Relaxed structures from a DFT study of an O vacancy holding one H in amorphous Ga-Zn oxide (Ga:Zn = 1:2)

They can include metastable forms and reference structures, such as a clean host or a free molecule. Learned potentials proposed many of the starting structures, and made any amorphous part.

A periodic cell (Ga24HO83Zn48, charge +1), relaxed in r2SCAN:
156
Lattice="12.6149 0 0 0 12.6149 0 0 0 12.6149" pbc="T T T"
Zn 6.311 1.27 0.216
Zn 4.033 5.771 0.282
Ga 1.152 6.947 0.347
O 4.637 12.597 0.632
O 1.517 0.179 0.767
O 11.143 0.646 0.804
O 8.219 0.673 0.947
Zn 6.624 4.098 0.886
Zn 11.919 2.466 0.951
O 0.929 3.543 1.006
O 8.605 4.492 1.015
Zn 10.448 6.729 1.047
O 4.313 9.242 1.062
O 8.957 7.973 1.225
O 5.565 5.561 1.342
O 12.268 7.35 1.283
O 2.505 6.477 1.474
Ga 3.106 0.329 1.596
Ga 8.009 11.496 1.558
Zn 4.958 10.84 1.721
Zn 12.573 0.007 1.83
O 6.34 2.386 2.115
Zn 3.3 8.242 2.261
O 3.24 1.977 2.491
O 9.307 10.641 2.507
Ga 1.615 2.913 2.588
O 6.509 11.37 2.614
O 0.054 1.942 2.79
Zn 8.697 5.116 2.821
Ga 9.361 8.777 2.811
O 1.584 9.033 2.799
Ga 12.609 8.191 2.879
O 3.116 11.622 2.89
Zn 8.046 1.962 2.978
O 10.238 6.252 3.007
Zn 5.215 5.666 3.191
Ga 4.936 2.305 3.303
Zn 2.123 6.07 3.412
O 11.108 9.012 3.448
O 12.486 11.868 3.576
O 3.82 6.983 3.711
Zn 1.527 10.724 3.686
Zn 10.787 10.982 3.664
O 1.714 4.268 3.815
O 7.122 5.76 3.883
O 8.56 0.572 4.132
O 8.874 3.504 4.053
O 4.729 3.954 4.081
O 0.316 6.922 4.298
Zn 6.936 12.185 4.283
Zn 12.298 1.006 4.428
O 8.465 8.53 4.437
O 5.277 0.828 4.465
Ga 11.22 6.138 4.528
Zn 3.926 11.992 4.574
Ga 7.247 7.267 4.908
O 11.57 4.347 5.014
Ga 0.74 3.919 5.317
Zn 3.844 8.122 5.26
O 3.997 10.123 5.272
Ga 10.159 3.172 5.361
O 0.891 2.088 5.522
Zn 7.678 4.467 5.482
O 1.009 10.163 5.529
O 10.431 11.038 5.647
O 10.901 1.512 5.705
O 5.782 8.009 5.716
Zn 9.404 0.164 5.804
H 10.422 6.735 5.805
O 7.344 11.074 5.849
Ga 4.808 3.896 5.92
Zn 0.794 8.171 5.95
Zn 8.869 9.816 5.901
Zn 5.774 9.957 6.018
O 6.468 3.118 6.186
O 2.98 12.558 6.22
Zn 5.098 1.174 6.402
O 3.723 2.574 6.491
O 7.602 6.244 6.498
O 2.477 7.462 6.476
Ga 12.062 10.617 6.489
Ga 2.243 1.542 6.647
Zn 2.587 10.692 6.637
O 4.469 5.47 6.748
O 1.286 4.79 6.797
O 9.22 3.727 6.871
O 11.905 8.841 7.026
Zn 9.227 6.956 7.184
Ga 2.732 5.851 7.277
Zn 5.829 6.707 7.334
Zn 12.065 1.399 7.399
Zn 7.811 2.378 7.402
O 8.527 0.502 7.543
O 0.057 12.076 7.504
O 8.839 8.86 7.676
Zn 7.104 11.689 7.829
O 5.664 0.359 7.955
O 5.867 10.141 7.957
O 1.285 2.013 8.172
O 2.832 9.793 8.274
Zn 11.567 7.665 8.459
Zn 1.046 3.999 8.609
Zn 10.118 4.178 8.629
O 10.178 6.25 8.649
O 10.69 1.955 8.695
O 10.447 11.462 8.815
O 5.419 7.779 8.884
Ga 4.49 9.435 8.908
Zn 7.147 8.874 8.951
Ga 9.579 0.547 9.085
O 2.639 5.245 9.058
Ga 9.624 9.862 9.149
O 7.232 2.391 9.216
Ga 12.2 11.786 9.312
Ga 5.714 1.367 9.473
O 11.939 4.172 9.466
O 7.967 10.607 9.518
O 4.25 2.427 9.553
O 0.376 7.144 9.622
Zn 2.531 1.689 9.692
Zn 2.314 10.783 9.837
O 5.931 5.064 9.897
Zn 4.164 4.285 10.068
O 10.582 8.645 10.118
O 0.477 10.479 10.138
Zn 11.837 2.405 10.352
Ga 7.134 3.79 10.379
O 8.848 4.505 10.35
Zn 2.223 6.707 10.362
Zn 9.34 6.826 10.366
O 12.124 0.483 10.55
O 2.68 12.549 10.533
Zn 12.042 5.714 10.602
Zn 5.81 6.839 10.605
O 4.154 10.113 10.641
O 7.631 7.75 10.743
Zn 0.002 8.763 10.7
O 9.044 0.421 10.832
O 6.02 0.266 10.949
O 1.218 2.539 10.96
Zn 7.579 11.702 11.061
O 4.002 7.018 11.33
Zn 4.358 11.974 11.375
Zn 1.083 0.487 11.595
O 1.054 5.563 11.713
O 1.595 8.327 11.822
O 3.57 4.149 11.943
O 10.505 5.961 11.855
O 6.785 2.97 11.978
Zn 3.553 8.823 11.993
O 10.549 2.789 12.094
Ga 1.804 3.876 12.057
Ga 9.533 4.35 12.072
Ga 9.694 1.039 12.419
Zn 8.015 8.738 12.368
O 7.636 10.574 12.611

A periodic cell (Ga24HO83Zn48, charge +1), relaxed in HSE06:
156
Lattice="12.6149 0 0 0 12.6149 0 0 0 12.6149" pbc="T T T"
O 7.622 10.563 0
Zn 6.322 1.269 0.21
Zn 4.029 5.764 0.277
Ga 1.155 6.946 0.345
O 4.624 12.586 0.631
O 1.518 0.181 0.76
O 11.12 0.65 0.811
O 8.204 0.646 0.907
Zn 6.626 4.088 0.899
Zn 11.891 2.475 0.963
O 0.928 3.519 0.987
O 8.602 4.494 1.021
Zn 10.451 6.736 1.05
O 4.322 9.234 1.067
O 8.952 7.971 1.238
O 5.552 5.543 1.346
O 12.271 7.36 1.269
O 2.501 6.48 1.47
Ga 8.005 11.494 1.55
Ga 3.1 0.323 1.595
Zn 4.971 10.841 1.699
Zn 12.566 0.011 1.806
O 6.345 2.384 2.144
Zn 3.291 8.245 2.259
O 3.236 1.97 2.487
O 9.303 10.65 2.504
Ga 1.611 2.908 2.57
O 6.515 11.359 2.614
O 0.047 1.95 2.776
Zn 8.702 5.125 2.826
Ga 9.349 8.797 2.807
O 1.571 9.029 2.799
Ga 12.601 8.187 2.868
O 3.095 11.625 2.887
O 10.268 6.218 2.997
Zn 8.027 2.005 3.056
Zn 5.216 5.657 3.195
Ga 4.926 2.297 3.311
Zn 2.125 6.071 3.402
O 11.101 9.009 3.425
O 12.477 11.875 3.554
O 3.819 6.985 3.706
Zn 1.503 10.721 3.673
Zn 10.791 10.971 3.665
O 1.698 4.271 3.784
O 7.125 5.771 3.885
O 8.896 3.527 4.083
O 4.721 3.941 4.09
O 8.556 0.585 4.151
O 0.313 6.93 4.289
Zn 6.944 12.18 4.28
Zn 12.297 1.014 4.41
O 8.468 8.531 4.434
O 5.269 0.819 4.468
Ga 11.233 6.131 4.52
Zn 3.925 11.978 4.554
Ga 7.251 7.272 4.907
O 11.583 4.351 5.034
Ga 0.752 3.915 5.297
Zn 3.849 8.116 5.258
O 4.007 10.125 5.272
Ga 10.174 3.182 5.39
O 0.923 2.088 5.473
Zn 7.699 4.487 5.504
O 1.008 10.174 5.532
O 10.442 11.037 5.647
O 10.918 1.522 5.707
O 5.785 8.003 5.713
Zn 9.419 0.169 5.809
H 10.435 6.744 5.79
O 7.341 11.067 5.848
Ga 4.823 3.88 5.926
Zn 0.801 8.175 5.946
Zn 8.871 9.82 5.901
Zn 5.777 9.943 6.034
O 6.487 3.144 6.182
O 3.01 12.578 6.228
Zn 5.019 1.114 6.415
O 3.725 2.578 6.506
O 7.614 6.264 6.496
O 2.48 7.452 6.475
Ga 12.064 10.61 6.499
Ga 2.239 1.557 6.626
Zn 2.598 10.7 6.625
O 4.472 5.456 6.747
O 1.307 4.774 6.776
O 9.23 3.724 6.89
O 11.914 8.837 7.032
Zn 9.234 6.973 7.189
Ga 2.739 5.841 7.267
Zn 5.825 6.701 7.325
Zn 12.062 1.376 7.411
Zn 7.793 2.375 7.405
O 8.54 0.506 7.543
O 0.053 12.059 7.522
O 8.847 8.872 7.683
Zn 7.111 11.691 7.823
O 5.691 0.373 7.959
O 5.867 10.146 7.968
O 1.279 2.015 8.146
O 2.849 9.807 8.264
Zn 11.572 7.682 8.485
Zn 1.037 4.005 8.591
Zn 10.111 4.198 8.644
O 10.7 1.938 8.704
O 10.176 6.268 8.657
O 10.449 11.46 8.823
O 5.429 7.789 8.874
Ga 4.493 9.437 8.909
O 2.63 5.249 9.046
Zn 7.149 8.887 8.962
Ga 9.583 0.542 9.084
O 7.229 2.398 9.223
Ga 9.621 9.868 9.157
Ga 12.194 11.779 9.329
Ga 5.719 1.37 9.478
O 4.25 2.418 9.55
O 11.936 4.173 9.463
O 7.971 10.614 9.52
Zn 2.529 1.685 9.671
O 0.367 7.156 9.655
Zn 2.315 10.775 9.834
O 5.926 5.057 9.9
Zn 4.16 4.276 10.063
O 10.578 8.662 10.129
O 0.481 10.479 10.144
Zn 11.836 2.4 10.349
Ga 7.129 3.791 10.384
O 8.838 4.506 10.364
Zn 2.217 6.698 10.367
Zn 9.342 6.836 10.376
O 2.681 12.549 10.513
O 12.128 0.476 10.558
Zn 12.04 5.709 10.608
Zn 5.807 6.835 10.587
O 4.147 10.108 10.638
O 7.628 7.753 10.749
Zn 0.003 8.775 10.734
O 9.051 0.417 10.825
O 6.019 0.264 10.946
O 1.222 2.541 10.938
Zn 7.586 11.703 11.069
O 4.002 7.014 11.325
Zn 4.355 11.979 11.363
Zn 1.102 0.491 11.583
O 1.05 5.56 11.721
O 1.601 8.331 11.84
O 3.554 4.151 11.933
O 10.497 5.956 11.859
O 6.765 2.976 11.979
Ga 1.795 3.87 12.044
Zn 3.564 8.815 11.996
O 10.533 2.791 12.102
Ga 9.524 4.352 12.079
Ga 9.687 1.036 12.413
Zn 7.997 8.729 12.385

A periodic cell (Ga24HO83Zn48, net moment 1 μB), relaxed in r2SCAN:
156
Lattice="12.6149 0 0 0 12.6149 0 0 0 12.6149" pbc="T T T"
Zn 6.257 1.248 0.205
Ga 1.236 7.233 0.219
Zn 4.059 5.811 0.291
O 11.222 0.566 0.641
O 4.581 12.56 0.65
Zn 11.965 2.401 0.869
O 0.976 3.431 0.918
Zn 6.577 4.054 0.863
O 1.435 12.571 0.89
O 8.292 0.764 1.027
O 8.555 4.416 0.965
Zn 10.573 6.817 0.967
O 12.338 7.647 1.146
O 9.115 8.093 1.096
O 4.413 9.235 1.198
O 5.551 5.511 1.378
O 2.495 6.626 1.412
Ga 8.131 11.528 1.491
Ga 3.047 0.216 1.653
Zn 5.003 10.88 1.777
Zn 12.446 12.579 1.938
O 6.298 2.329 2.097
Zn 3.31 8.288 2.345
O 3.187 1.895 2.501
O 9.414 10.73 2.525
O 6.624 11.395 2.533
Ga 1.582 2.865 2.567
Zn 8.735 5.096 2.737
Ga 9.373 8.861 2.714
O 12.612 1.911 2.762
O 10.372 6.101 2.819
Zn 8.078 1.935 2.9
Ga 0.014 8.231 2.866
O 1.617 9.048 2.983
O 3.154 11.562 2.993
Zn 5.207 5.614 3.212
Ga 4.894 2.24 3.28
Zn 2.097 6.045 3.281
O 11.094 8.957 3.486
O 1.677 4.265 3.743
O 3.798 6.912 3.713
O 12.526 11.841 3.704
O 7.157 5.738 3.823
Zn 10.842 10.909 3.811
Zn 1.543 10.701 3.922
O 8.917 3.496 4.012
O 4.704 3.89 4.074
O 8.538 0.633 4.198
O 0.317 6.859 4.187
Zn 6.957 12.176 4.236
O 8.419 8.558 4.311
Ga 11.218 6.082 4.424
O 5.259 0.765 4.45
Zn 12.374 1.017 4.484
Zn 3.874 11.98 4.721
Ga 7.241 7.268 4.829
O 11.617 4.337 5.039
Zn 3.812 8.068 5.247
Ga 10.189 3.168 5.342
Ga 0.803 3.924 5.326
O 1.032 2.105 5.425
Zn 7.685 4.449 5.406
O 3.812 10.059 5.389
H 10.295 6.695 5.602
O 5.773 8.018 5.634
O 10.956 1.524 5.747
O 10.345 10.997 5.733
Zn 9.425 0.198 5.828
Zn 8.715 9.814 5.841
O 0.748 9.913 5.77
O 7.212 11.074 5.827
Ga 4.772 3.851 5.912
Zn 0.756 7.922 5.937
Zn 5.646 9.95 6.047
O 6.471 3.092 6.142
O 2.677 12.402 6.18
Zn 5.358 1.248 6.347
O 7.57 6.23 6.423
O 3.796 2.441 6.488
O 2.505 7.427 6.513
Ga 2.267 1.484 6.664
O 4.484 5.422 6.743
Ga 11.9 10.58 6.73
O 9.219 3.753 6.83
Zn 2.412 10.58 6.818
O 1.396 4.675 6.854
Zn 9.143 6.981 7.177
Ga 2.766 5.826 7.325
Zn 5.815 6.73 7.275
Zn 7.836 2.433 7.409
O 8.507 0.549 7.529
Zn 12.067 1.416 7.485
O 8.681 8.847 7.587
O -0.001 12.076 7.589
Zn 7.069 11.681 7.832
O 5.618 0.346 7.935
Zn 11.863 7.417 8.004
O 11.382 9.374 8.043
O 5.749 10.155 7.964
O 1.281 1.943 8.153
O 2.676 9.7 8.479
Zn 10.127 4.231 8.579
O 10.225 6.342 8.563
O 10.665 2.034 8.727
Zn 1.136 3.936 8.764
O 5.356 7.755 8.826
Ga 4.418 9.407 8.934
Zn 7.105 8.905 8.95
Ga 9.698 9.859 8.966
O 10.38 11.616 9.04
Ga 9.516 0.653 9.106
O 2.656 5.373 9.125
O 7.13 2.39 9.173
O 11.899 4.286 9.402
O 7.973 10.658 9.373
Ga 12.162 11.852 9.389
Ga 5.614 1.355 9.462
O 4.095 2.324 9.648
O 0.244 7.323 9.66
Zn 2.351 1.506 9.853
O 5.888 5.003 9.869
Zn 4.126 4.221 10.117
O 8.827 4.501 10.321
Zn 9.334 6.844 10.274
Zn 2.234 6.893 10.321
Zn 2.178 10.343 10.26
Zn 11.862 2.525 10.355
Ga 7.114 3.764 10.369
Zn 12.098 8.906 10.425
O 12.322 0.656 10.509
Zn 5.877 6.804 10.537
O 10.119 8.839 10.521
O 0.279 10.627 10.548
O 1.256 2.969 10.64
Zn 12.056 5.782 10.578
O 7.615 7.752 10.615
O 2.562 12.351 10.638
O 4.245 10.069 10.691
O 8.935 0.612 10.843
O 5.983 0.244 10.941
Zn 7.603 11.733 10.946
O 4.128 6.993 11.342
Zn 4.318 11.955 11.359
O 1.869 8.485 11.624
O 1.05 5.736 11.729
Zn 0.902 12.477 11.732
O 10.496 5.979 11.818
O 6.712 2.935 11.951
Ga 1.796 4.031 12.015
O 3.577 4.175 12.004
Ga 9.531 4.382 12.047
Zn 8.578 8.92 12.005
O 10.573 2.824 12.096
Zn 3.877 8.754 12.082
Ga 9.693 1.094 12.417
O 7.924 10.667 12.501

A periodic cell (Ga24HO83Zn48, net moment 1 μB), relaxed in HSE06:
156
Lattice="12.6149 0 0 0 12.6149 0 0 0 12.6149" pbc="T T T"
Zn 6.279 1.257 0.203
Zn 4.045 5.833 0.271
Ga 1.174 7.123 0.276
O 11.191 0.573 0.67
O 4.586 12.552 0.651
Zn 11.946 2.409 0.888
O 0.994 3.388 0.905
Zn 6.574 4.063 0.865
O 1.455 12.578 0.861
O 8.278 0.751 1.018
O 8.551 4.432 0.971
Zn 10.521 6.786 1.001
O 9.09 8.085 1.13
O 4.306 9.261 1.133
O 12.296 7.562 1.203
O 5.539 5.524 1.356
O 2.477 6.581 1.431
Ga 8.124 11.523 1.498
Ga 3.054 0.217 1.645
Zn 5.009 10.848 1.738
Zn 12.47 12.586 1.904
O 6.3 2.336 2.107
Zn 3.28 8.275 2.32
O 3.196 1.891 2.498
O 9.396 10.716 2.528
O 6.614 11.355 2.529
Ga 1.592 2.857 2.559
Ga 9.354 8.856 2.74
O 0.008 1.911 2.755
Zn 8.72 5.078 2.759
Zn 8.068 1.929 2.918
O 10.345 6.086 2.863
Ga 12.601 8.206 2.885
O 1.582 9.03 2.965
O 3.119 11.571 2.983
Zn 5.211 5.615 3.195
Ga 4.898 2.239 3.284
Zn 2.105 6.038 3.312
O 11.077 8.951 3.493
O 1.671 4.251 3.738
O 3.805 6.927 3.696
O 12.502 11.846 3.67
O 7.144 5.738 3.842
Zn 10.832 10.901 3.804
Zn 1.507 10.703 3.857
O 8.91 3.486 4.034
O 4.707 3.89 4.071
O 8.528 0.609 4.188
O 0.307 6.848 4.204
Zn 6.957 12.142 4.231
O 8.417 8.546 4.34
O 5.268 0.762 4.446
Ga 11.216 6.072 4.447
Zn 12.352 1.019 4.462
Zn 3.881 11.98 4.686
Ga 7.247 7.255 4.856
O 11.612 4.33 5.048
Zn 3.839 8.063 5.241
Ga 0.797 3.912 5.317
O 3.874 10.061 5.349
O 1.013 2.095 5.418
Ga 10.185 3.17 5.357
Zn 7.684 4.443 5.424
H 10.313 6.699 5.633
O 10.944 1.524 5.734
O 5.784 7.996 5.667
O 0.748 9.925 5.743
O 10.356 11.003 5.727
Zn 9.416 0.193 5.824
O 7.234 11.061 5.835
Ga 4.772 3.848 5.906
Zn 0.764 7.929 5.937
Zn 8.741 9.803 5.875
Zn 5.677 9.929 6.075
O 6.463 3.091 6.15
O 2.708 12.414 6.164
Zn 5.338 1.248 6.349
O 7.581 6.219 6.44
O 3.785 2.443 6.458
O 2.517 7.414 6.489
Ga 2.262 1.483 6.635
Zn 2.441 10.568 6.716
Ga 11.91 10.589 6.718
O 9.221 3.749 6.842
O 1.396 4.675 6.83
O 4.481 5.406 6.757
Zn 9.15 6.975 7.196
Ga 2.759 5.822 7.313
Zn 5.82 6.701 7.297
Zn 7.834 2.43 7.417
O 8.52 0.554 7.537
Zn 12.068 1.412 7.47
O 8.713 8.838 7.621
O 12.612 12.08 7.587
Zn 7.092 11.68 7.838
O 5.646 0.356 7.937
O 11.388 9.392 8.015
O 5.783 10.155 7.99
O 1.288 1.951 8.124
Zn 11.85 7.456 8.051
O 2.738 9.707 8.379
Zn 10.106 4.245 8.606
O 10.218 6.353 8.599
O 10.678 2.015 8.722
Zn 1.119 3.948 8.742
O 5.389 7.762 8.839
Ga 4.446 9.39 8.928
Zn 7.146 8.914 8.971
Ga 9.759 9.842 9.01
Ga 9.53 0.645 9.108
O 2.645 5.366 9.107
O 10.389 11.614 9.052
O 7.126 2.42 9.175
O 11.89 4.272 9.396
O 8.018 10.656 9.386
Ga 12.155 11.861 9.386
Ga 5.636 1.363 9.46
O 4.14 2.363 9.614
O 0.245 7.294 9.671
Zn 2.394 1.579 9.802
O 5.898 5.046 9.919
Zn 2.241 10.599 9.992
Zn 4.135 4.252 10.103
Zn 11.864 2.513 10.344
O 8.827 4.473 10.332
Zn 2.181 6.852 10.346
Zn 9.374 6.902 10.311
Ga 7.107 3.78 10.377
O 12.307 0.645 10.526
O 0.377 10.662 10.491
O 1.256 2.962 10.62
Zn 12.031 5.762 10.578
Zn 5.854 6.852 10.575
O 7.635 7.777 10.645
O 10.221 8.854 10.57
Zn 12.291 8.884 10.611
O 2.614 12.448 10.606
O 4.167 10.094 10.655
O 8.946 0.619 10.841
O 5.999 0.249 10.935
Zn 7.628 11.734 10.947
O 4.059 7.047 11.333
Zn 4.344 11.961 11.368
O 1.009 5.672 11.745
O 1.669 8.42 11.693
Zn 0.944 12.482 11.697
O 10.48 5.97 11.834
O 6.704 2.946 11.951
Ga 1.799 3.995 12.006
O 3.568 4.195 11.984
Zn 3.654 8.81 12.038
Zn 8.594 8.931 12.036
O 10.562 2.826 12.115
Ga 9.519 4.375 12.051
Ga 9.688 1.094 12.42
O 7.923 10.672 12.508

A periodic cell (Ga24HO83Zn48, charge -1), relaxed in r2SCAN:
156
Lattice="12.6149 0 0 0 12.6149 0 0 0 12.6149" pbc="T T T"
Zn 6.27 1.229 0.192
Ga 1.204 7.206 0.233
Zn 4.034 5.788 0.288
O 11.201 0.538 0.614
O 4.561 12.549 0.633
Zn 11.945 2.376 0.839
O 0.971 3.376 0.885
Zn 6.591 4.042 0.887
O 1.415 12.556 0.874
O 8.264 0.74 0.995
O 8.569 4.392 1.007
Zn 10.529 6.77 1.014
O 9.101 8.091 1.066
O 12.302 7.606 1.153
O 4.383 9.216 1.192
O 5.522 5.478 1.375
O 2.47 6.596 1.413
Ga 8.106 11.502 1.456
Ga 3.027 0.208 1.637
Zn 4.971 10.863 1.766
Zn 12.423 12.568 1.923
O 6.29 2.312 2.1
Zn 3.271 8.268 2.335
O 3.165 1.881 2.497
O 9.398 10.717 2.479
O 6.599 11.382 2.503
Ga 1.556 2.857 2.56
O 12.582 1.899 2.737
Ga 9.364 8.835 2.695
Zn 8.768 5.101 2.783
Zn 8.062 1.939 2.922
O 10.3 6.235 2.934
Ga 12.577 8.169 2.889
O 1.569 9.021 2.953
O 3.128 11.543 2.969
Zn 5.19 5.605 3.215
Ga 4.878 2.226 3.273
Zn 2.025 6.071 3.301
O 11.075 8.992 3.473
O 1.645 4.268 3.714
O 3.768 6.896 3.703
O 12.507 11.839 3.694
O 7.13 5.718 3.821
Zn 10.801 10.926 3.784
Zn 1.505 10.674 3.885
O 8.908 3.475 4.022
O 4.681 3.871 4.072
O 8.541 0.592 4.165
O 0.257 6.858 4.222
Zn 6.958 12.138 4.208
O 8.353 8.597 4.26
O 5.253 0.739 4.428
Zn 12.36 1.018 4.471
Ga 10.972 6.277 4.704
Zn 3.86 11.964 4.695
Ga 7.274 7.242 4.835
O 11.578 4.397 5.093
Zn 3.859 8.053 5.229
Ga 10.201 3.189 5.347
Ga 0.752 3.967 5.3
O 1.016 2.132 5.38
Zn 7.689 4.454 5.432
O 3.83 10.057 5.368
O 5.796 7.996 5.631
O 10.943 1.518 5.734
O 10.345 10.992 5.72
Zn 9.414 0.192 5.813
Zn 8.722 9.779 5.835
O 0.75 9.873 5.762
O 7.223 11.064 5.813
Ga 4.773 3.825 5.91
Zn 0.827 7.9 5.901
Zn 5.667 9.926 6.022
O 6.473 3.058 6.122
O 2.626 12.398 6.124
Zn 5.37 1.217 6.326
O 7.622 6.223 6.427
O 3.808 2.401 6.473
O 2.587 7.436 6.519
Ga 2.246 1.494 6.611
Zn 9.477 6.916 6.742
Ga 11.899 10.559 6.708
O 9.205 3.717 6.841
O 1.495 4.612 6.819
O 4.527 5.386 6.77
H 12.604 6.835 6.85
Zn 2.42 10.573 6.786
Ga 2.804 5.824 7.314
Zn 5.888 6.692 7.275
Zn 7.83 2.413 7.411
O 8.5 0.53 7.52
Zn 12.056 1.396 7.463
O 8.734 8.777 7.536
O 12.61 12.053 7.573
Zn 7.069 11.654 7.817
O 5.613 0.32 7.923
O 5.754 10.124 7.94
O 11.408 9.362 8.034
O 1.267 1.931 8.116
Zn 11.81 7.404 8.103
Zn 10.108 4.303 8.537
O 10.137 6.355 8.504
O 2.685 9.706 8.455
O 10.665 2.003 8.713
Zn 1.116 3.943 8.722
O 5.348 7.727 8.805
Zn 7.141 8.836 8.857
Ga 4.425 9.38 8.915
Ga 9.703 9.81 8.912
O 10.374 11.583 9.03
Ga 9.52 0.622 9.088
O 2.635 5.386 9.118
O 7.101 2.386 9.166
O 7.972 10.615 9.329
Ga 5.595 1.338 9.444
O 11.877 4.295 9.377
Ga 12.153 11.829 9.372
O 4.078 2.311 9.634
Zn 2.326 1.496 9.813
O 0.186 7.331 9.761
O 5.864 4.991 9.875
Zn 4.101 4.214 10.098
Zn 9.268 6.812 10.189
Zn 2.175 10.344 10.224
Zn 11.841 2.518 10.315
O 8.801 4.504 10.329
Zn 2.187 6.882 10.332
Ga 7.095 3.755 10.367
O 12.327 0.645 10.48
Zn 5.851 6.801 10.527
O 10.096 8.829 10.504
Zn 12.062 8.916 10.515
O 1.238 2.969 10.596
Zn 12.011 5.755 10.616
O 7.588 7.739 10.592
O 0.282 10.625 10.553
O 2.557 12.348 10.616
O 4.224 10.05 10.674
O 8.92 0.581 10.819
O 5.976 0.227 10.923
Zn 7.591 11.691 10.898
O 4.105 6.976 11.341
Zn 4.31 11.94 11.344
O 1.03 5.705 11.738
O 1.846 8.469 11.652
Zn 0.893 12.459 11.713
O 10.465 5.96 11.842
O 6.733 2.929 11.962
Ga 1.782 4.004 11.992
O 3.562 4.152 11.987
Zn 8.572 8.896 11.972
O 10.546 2.804 12.076
Ga 9.503 4.37 12.057
Zn 3.844 8.739 12.075
Ga 9.668 1.074 12.395
O 7.888 10.642 12.467

A periodic cell (Ga24HO83Zn48, charge -1), relaxed in HSE06:
156
Lattice="12.6149 0 0 0 12.6149 0 0 0 12.6149" pbc="T T T"
Zn 6.296 1.239 0.188
Zn 4.024 5.804 0.272
Ga 1.158 7.12 0.279
O 11.175 0.546 0.64
O 4.562 12.536 0.636
O 1.432 12.561 0.85
Zn 11.928 2.382 0.857
O 0.983 3.343 0.877
Zn 6.592 4.051 0.89
O 8.255 0.727 0.982
O 8.567 4.412 1.01
Zn 10.489 6.751 1.035
O 9.081 8.086 1.092
O 4.306 9.23 1.147
O 12.269 7.542 1.193
O 5.513 5.487 1.36
O 2.455 6.556 1.431
Ga 8.105 11.497 1.46
Ga 3.032 0.204 1.632
Zn 4.982 10.834 1.732
Zn 12.445 12.571 1.895
O 6.293 2.317 2.109
Zn 3.245 8.254 2.315
O 3.174 1.874 2.491
O 9.385 10.707 2.485
O 6.596 11.348 2.498
Ga 1.566 2.85 2.552
O 12.596 1.897 2.731
Ga 9.346 8.834 2.715
Zn 8.755 5.091 2.802
Zn 8.052 1.941 2.946
Ga 12.552 8.142 2.903
O 1.538 9 2.941
O 10.291 6.21 2.957
O 3.096 11.549 2.962
Zn 5.191 5.607 3.201
Ga 4.88 2.223 3.276
Zn 2.028 6.059 3.327
O 11.06 8.979 3.476
O 1.646 4.249 3.714
O 3.771 6.906 3.692
O 12.488 11.841 3.666
O 7.119 5.721 3.836
Zn 1.474 10.67 3.829
Zn 10.799 10.912 3.782
O 8.901 3.47 4.043
O 4.687 3.868 4.069
O 8.528 0.578 4.162
O 0.252 6.845 4.232
Zn 6.957 12.111 4.203
O 8.351 8.585 4.283
O 5.258 0.737 4.426
Zn 12.342 1.02 4.452
Ga 10.968 6.262 4.717
Zn 3.86 11.966 4.667
Ga 7.275 7.233 4.855
O 11.576 4.383 5.093
Zn 3.873 8.047 5.226
Ga 0.745 3.954 5.293
O 3.876 10.057 5.335
O 0.994 2.121 5.386
Ga 10.197 3.191 5.362
Zn 7.69 4.452 5.449
O 10.931 1.517 5.72
O 5.799 7.979 5.654
O 0.746 9.88 5.746
O 10.354 10.995 5.717
Zn 9.408 0.187 5.809
O 7.236 11.053 5.818
Ga 4.772 3.824 5.903
Zn 0.826 7.903 5.899
Zn 8.74 9.772 5.858
Zn 5.687 9.908 6.045
O 6.466 3.061 6.132
O 2.655 12.409 6.117
Zn 5.352 1.222 6.329
O 3.796 2.407 6.449
O 7.62 6.217 6.44
O 2.586 7.421 6.5
Ga 2.243 1.493 6.593
Zn 2.441 10.562 6.703
Ga 11.906 10.568 6.704
O 1.483 4.616 6.803
O 4.516 5.373 6.778
H 12.579 6.847 6.848
Zn 9.469 6.911 6.776
O 9.209 3.716 6.854
Ga 2.791 5.816 7.305
Zn 5.879 6.672 7.288
Zn 12.061 1.393 7.446
Zn 7.829 2.413 7.419
O 8.509 0.536 7.525
O 8.759 8.777 7.564
O 12.609 12.057 7.575
Zn 7.085 11.654 7.82
O 5.638 0.334 7.925
O 11.418 9.377 8.019
O 5.779 10.126 7.96
O 1.276 1.937 8.098
Zn 11.809 7.434 8.131
O 2.737 9.712 8.373
O 10.141 6.366 8.534
Zn 10.092 4.322 8.56
O 10.682 1.981 8.706
Zn 1.101 3.953 8.709
O 5.378 7.738 8.815
Zn 7.173 8.848 8.878
Ga 4.448 9.37 8.911
Ga 9.746 9.8 8.947
O 10.382 11.581 9.035
Ga 9.533 0.616 9.085
O 2.625 5.38 9.105
O 7.102 2.412 9.17
O 8.006 10.618 9.34
Ga 5.617 1.347 9.445
O 11.87 4.283 9.376
Ga 12.146 11.839 9.371
O 4.118 2.343 9.61
Zn 2.366 1.557 9.776
O 0.193 7.305 9.763
O 5.873 5.024 9.916
Zn 2.227 10.552 10.011
Zn 4.109 4.24 10.089
Zn 9.3 6.848 10.225
Zn 11.845 2.505 10.304
O 8.802 4.488 10.339
Ga 7.092 3.771 10.374
Zn 2.15 6.852 10.357
O 12.308 0.633 10.502
O 10.177 8.844 10.54
O 0.36 10.649 10.502
O 1.237 2.961 10.586
Zn 11.996 5.742 10.615
Zn 5.839 6.839 10.555
O 7.607 7.758 10.616
Zn 12.204 8.901 10.631
O 4.167 10.071 10.646
O 2.6 12.425 10.591
O 8.934 0.588 10.814
O 5.99 0.234 10.92
Zn 7.615 11.696 10.902
O 4.058 7.018 11.334
Zn 4.332 11.947 11.352
O 1.7 8.415 11.714
Zn 0.929 12.461 11.684
O 0.998 5.655 11.753
O 10.451 5.955 11.848
O 6.729 2.942 11.962
Ga 1.781 3.977 11.986
O 3.551 4.169 11.972
Zn 3.676 8.783 12.042
Zn 8.594 8.908 11.992
O 10.536 2.807 12.095
Ga 9.494 4.365 12.06
Ga 9.667 1.074 12.395
O 7.895 10.647 12.471
